Relaxed point defects in Cd2AlCuTe4 (I-4)

Each is one defect in a periodic cell, named by the atoms that it adds and removes. Nearby atoms may have rearranged, and its site needn't be the most stable one. Unless it was free, the lattice is the bulk crystal's, which may come from another functional.

One interstitial H atom (Al6Cd12Cu6HTe24, charge +1), relaxed in r2SCAN+rVV10:
49
Lattice="3.1439 -9.4318 -6.1788 3.1439 9.4318 -6.1788 9.4318 -3.1439 6.1788" pbc="T T T"
Cd 6.273 -3.167 -9.328
Cd 6.175 3.246 -9.117
Cu 9.68 -0.322 -8.958
Te 4.691 -4.903 -7.773
Te 7.811 -1.442 -7.713
Te 4.676 1.352 -7.742
Al 6.381 -6.202 -6.262
Cd 9.459 -3.165 -6.156
Cd 3.155 -3.132 -6.177
Al 12.586 -0.009 -6.163
Al 6.266 6.272 -6.182
Al 6.279 0.016 -6.149
Cd 9.413 3.153 -6.135
Te 4.658 -7.687 -4.822
Te 7.667 -4.687 -4.576
Te 13.908 -4.708 -4.584
Te 4.903 -1.585 -4.598
Te 11.195 -1.581 -4.6
Te 7.663 1.594 -4.586
Te 4.911 4.679 -4.612
H 5.727 -8.617 -3.795
Cd 9.466 -6.281 -3.111
Cu 6.28 -3.12 -3.09
Cu 12.545 -3.137 -3.083
Cd 3.136 0.014 -3.111
Cd 9.438 0.009 -3.082
Cu 12.554 3.148 -3.097
Cu 6.291 3.152 -3.083
Te 11.009 -10.8 -1.595
Te 4.759 -4.502 -1.558
Te 11.021 -4.525 -1.568
Te 1.571 -1.786 -1.611
Te 7.85 -1.77 -1.588
Te 4.752 1.75 -1.59
Te 11.03 1.769 -1.575
Te 7.843 4.525 -1.584
Te 7.866 -8.007 -1.541
Cd 12.443 6.132 -0.124
Al 9.427 -3.146 -0.003
Cd 6.337 0.011 -0.018
Cd 12.558 -0.009 0.004
Al 9.425 3.131 -0.016
Te 4.537 -1.547 1.524
Te 10.802 -7.818 1.568
Te 8.048 -4.722 1.579
Te 10.798 -1.554 1.575
Te 8.064 1.549 1.575
Cd 6.278 -3.144 3.077
Cu 9.434 -0.005 3.083

One interstitial H atom (Al6Cd12Cu6HTe24, charge -1), loosely relaxed in r2SCAN+rVV10:
49
Lattice="3.1439 -9.4318 -6.1788 3.1439 9.4318 -6.1788 9.4318 -3.1439 6.1788" pbc="T T T"
Cd 6.286 0.011 -12.335
Cd 6.217 -3.123 -9.329
Cd 6.263 3.15 -9.252
Cu 9.398 -0.015 -9.239
Te 4.659 -4.918 -7.765
Te 7.87 -1.421 -7.726
Te 4.675 1.433 -7.693
Cd 9.517 -3.264 -6.299
Al 6.259 -6.256 -6.166
Al 6.293 0.009 -6.193
Al 12.555 0 -6.177
Cd 9.414 3.157 -6.157
Al 6.279 6.3 -6.161
Te 4.907 -7.862 -4.584
Te 7.633 -4.63 -4.624
Te 11.131 -1.576 -4.638
Te 4.869 -1.539 -4.604
Te 7.605 1.64 -4.597
Te 4.948 4.718 -4.561
Te 13.93 -4.534 -4.523
Cd 9.376 0.022 -3.151
Cd 9.361 -6.215 -3.08
Cu 6.253 -3.092 -3.092
Cd 3.102 0.069 -3.092
Cu 12.508 -3.007 -3.028
Cu 6.355 3.234 -2.979
Cd 9.29 6.171 -2.967
Te 11.075 1.758 -1.76
Te 10.955 -10.868 -1.552
Te 7.815 -8.038 -1.566
Te 4.723 -4.499 -1.577
Te 10.988 -4.478 -1.566
Te 1.551 -1.744 -1.574
Te 7.811 -1.717 -1.579
Te 4.71 1.807 -1.569
Te 8.011 4.313 -1.372
Cd 12.586 -6.261 -0.03
Al 9.399 -3.095 0.005
Cd 6.232 0.014 0.019
Cd 12.513 0.134 0.036
Al 10.003 2.666 0.477
H 11.031 1.779 1.33
Te 10.828 -7.825 1.537
Te 8.012 -4.671 1.571
Te 4.512 -1.564 1.613
Te 10.754 -1.498 1.587
Te 7.926 1.534 1.658
Cu 9.475 -6.213 2.997
Cu 9.314 -0.016 3.145

One interstitial H atom (Al12Cd24Cu12HTe48, atomic moments summing to 0.6 μB), relaxed in r2SCAN+rVV10:
97
Lattice="-9.4318 -9.4318 -6.1788 9.4318 -9.4318 -6.1788 6.2879 -6.2879 12.3576" pbc="T T T"
Te 1.441 -17.069 -11.085
Cd -0.094 -15.636 -9.218
Te -4.692 -13.96 -7.751
Te 1.55 -20.34 -7.667
Te 1.594 -13.959 -7.741
Cd 3.125 -15.75 -6.168
Al -0.003 -12.579 -6.173
Al 6.268 -12.606 -6.178
Cd 3.136 -9.438 -6.172
Te 4.908 -20.438 -4.598
Te 1.372 -17.29 -4.579
Te -1.358 -14.194 -4.608
Te 4.884 -14.18 -4.599
Te -4.866 -11.03 -4.593
Te 1.368 -10.989 -4.597
Te 7.646 -11.013 -4.604
Te -1.374 -7.889 -4.594
Te 4.915 -7.891 -4.606
H -6.679 -8.529 -3.53
Cd 3.149 -18.874 -3.072
Cu 0.003 -15.723 -3.074
Cu 6.266 -15.708 -3.071
Cd -3.093 -12.602 -3.07
Cd 3.135 -12.572 -3.086
Cd 9.421 -12.611 -3.101
Cu 0 -9.435 -3.076
Cu 6.29 -9.436 -3.092
Cd -3.169 -6.312 -3.108
Cd 3.157 -6.298 -3.091
Cu -6.053 -9.737 -2.759
Te 4.675 -23.372 -1.636
Te -1.553 -17.096 -1.567
Te 4.725 -17.097 -1.564
Te 1.556 -14.344 -1.571
Te 7.819 -14.345 -1.559
Te -1.533 -10.812 -1.552
Te 4.743 -10.815 -1.58
Te 1.567 -8.063 -1.58
Te 7.84 -8.073 -1.568
Te -1.575 -4.524 -1.603
Te -4.656 -8.067 -1.479
Cd 6.282 -18.895 -0.015
Al 3.139 -15.721 0.01
Al 9.411 -15.731 0.006
Cd 0.005 -12.587 0.01
Cd 6.278 -12.576 0.02
Al 3.16 -9.436 -0.001
Al 9.426 -9.439 0.03
Cd 0.002 -6.272 -0.047
Cd 6.285 -6.302 0.002
Al 3.155 -3.165 0.021
Cd 12.587 -12.63 0.07
Al -3.067 -9.421 0.072
Te 4.463 -20.377 1.561
Te 1.742 -17.293 1.585
Te 8.034 -17.33 1.572
Te 10.763 -14.15 1.605
Te -1.783 -14.121 1.579
Te 4.516 -14.136 1.59
Te 1.789 -11.028 1.567
Te 8.035 -11.019 1.599
Te -1.723 -7.782 1.61
Te 4.523 -7.845 1.588
Te 1.77 -4.757 1.575
Cu 9.417 -18.864 3.09
Cu 3.114 -18.837 3.097
Cd 12.534 -15.753 3.07
Cd -0.017 -15.697 3.089
Cd 6.284 -15.736 3.092
Cu -3.162 -12.563 3.087
Cu 3.141 -12.579 3.1
Cu 9.411 -12.567 3.107
Cd 0.078 -9.366 3.053
Cd 6.277 -9.431 3.116
Cu 3.155 -6.283 3.104
Te -1.588 -11.114 4.495
Te 4.688 -17.488 4.612
Te 10.966 -17.506 4.618
Te 7.869 -13.966 4.608
Te 1.577 -13.943 4.61
Te 4.695 -11.21 4.615
Te 10.971 -11.197 4.605
Te 1.628 -7.651 4.645
Te 4.709 -4.907 4.614
Al -0.042 -12.489 6.087
Cd 3.138 -15.705 6.184
Al 6.287 -12.587 6.186
Al 12.562 -12.58 6.173
Cd 3.151 -9.455 6.211
Cd 9.432 -9.433 6.182
Al 6.288 -6.293 6.186
Te 1.346 -11.002 7.756
Te 7.675 -11.003 7.752
Te 4.919 -7.886 7.765
Cu 6.296 -9.451 9.258
Te 7.87 -8.09 10.766
Cd 6.172 -6.383 12.218
